Relaxed point defects in CdBe4Te5 (I-4)

Each is one defect in a periodic cell, named by the atoms that it adds and removes. Nearby atoms may have rearranged, and its site needn't be the most stable one. Unless it was free, the lattice is the bulk crystal's, which may come from another functional.

One Cd vacancy (Be24Cd5Te30, net moment 0.5 μB), relaxed in r2SCAN+rVV10:
59
Lattice="4.5786 4.5786 8.7458 -4.5786 -4.5786 8.7458 9.1571 -9.1571 17.4917" pbc="T T T"
Te 1.998 -1.018 4.192
Cd 0 0 5.829
Te 2.58 -3.555 7.111
Te -1.027 -1.989 7.472
Cd 4.579 -4.579 8.747
Be 0.907 -2.778 8.742
Be 2.858 0.991 8.786
Te 2.013 -0.974 10.026
Te -0.012 -4.566 10.201
Te 3.66 2.757 10.267
Be -1.841 -3.66 11.619
Be 5.437 1.814 11.613
Be 1.762 -5.468 11.682
Be 3.664 -1.759 11.656
Cd 0 0 11.677
Te 6.582 -5.623 12.957
Te 2.575 -3.534 12.957
Te 4.536 0.017 13.127
Te -1.04 -2.003 13.282
Be -0.906 -6.343 14.571
Cd 4.579 -4.579 14.57
Be 0.911 -2.739 14.606
Be 6.327 -0.895 14.579
Be 2.749 0.873 14.644
Te 7.364 -8.235 15.985
Te 0.016 -4.57 16.035
Te 1.793 -0.922 15.985
Te 3.608 -6.597 16.209
Te 5.549 -2.561 16.209
Be 5.581 -7.431 17.442
Be 3.576 -1.726 17.442
Be 1.801 -5.495 17.5
Be 7.356 -3.662 17.5
Te 6.576 -5.599 18.773
Te 2.581 -3.558 18.773
Te 4.591 -9.17 18.946
Te 1.024 -7.166 19.136
Te 8.133 -1.991 19.136
Be 6.42 -10.076 20.365
Be 2.817 -8.268 20.427
Be 8.299 -6.392 20.359
Cd 4.579 -4.579 20.403
Be 10.071 -2.82 20.402
Te 7.159 -8.139 21.684
Te 9.2 -4.595 21.873
Te 3.554 -6.572 22.05
Te 5.603 -2.585 22.05
Be 5.485 -7.392 23.317
Be 7.409 -3.684 23.325
Be 3.668 -10.997 23.352
Be 10.987 -5.451 23.389
Te 6.577 -5.603 24.603
Te 4.563 -9.166 24.781
Te 10.184 -7.168 24.964
Be 8.25 -6.379 26.233
Be 6.299 -10.149 26.278
Te 7.144 -8.183 27.518
Te 5.497 -11.914 27.758
Te 10.197 -7.154 30.773
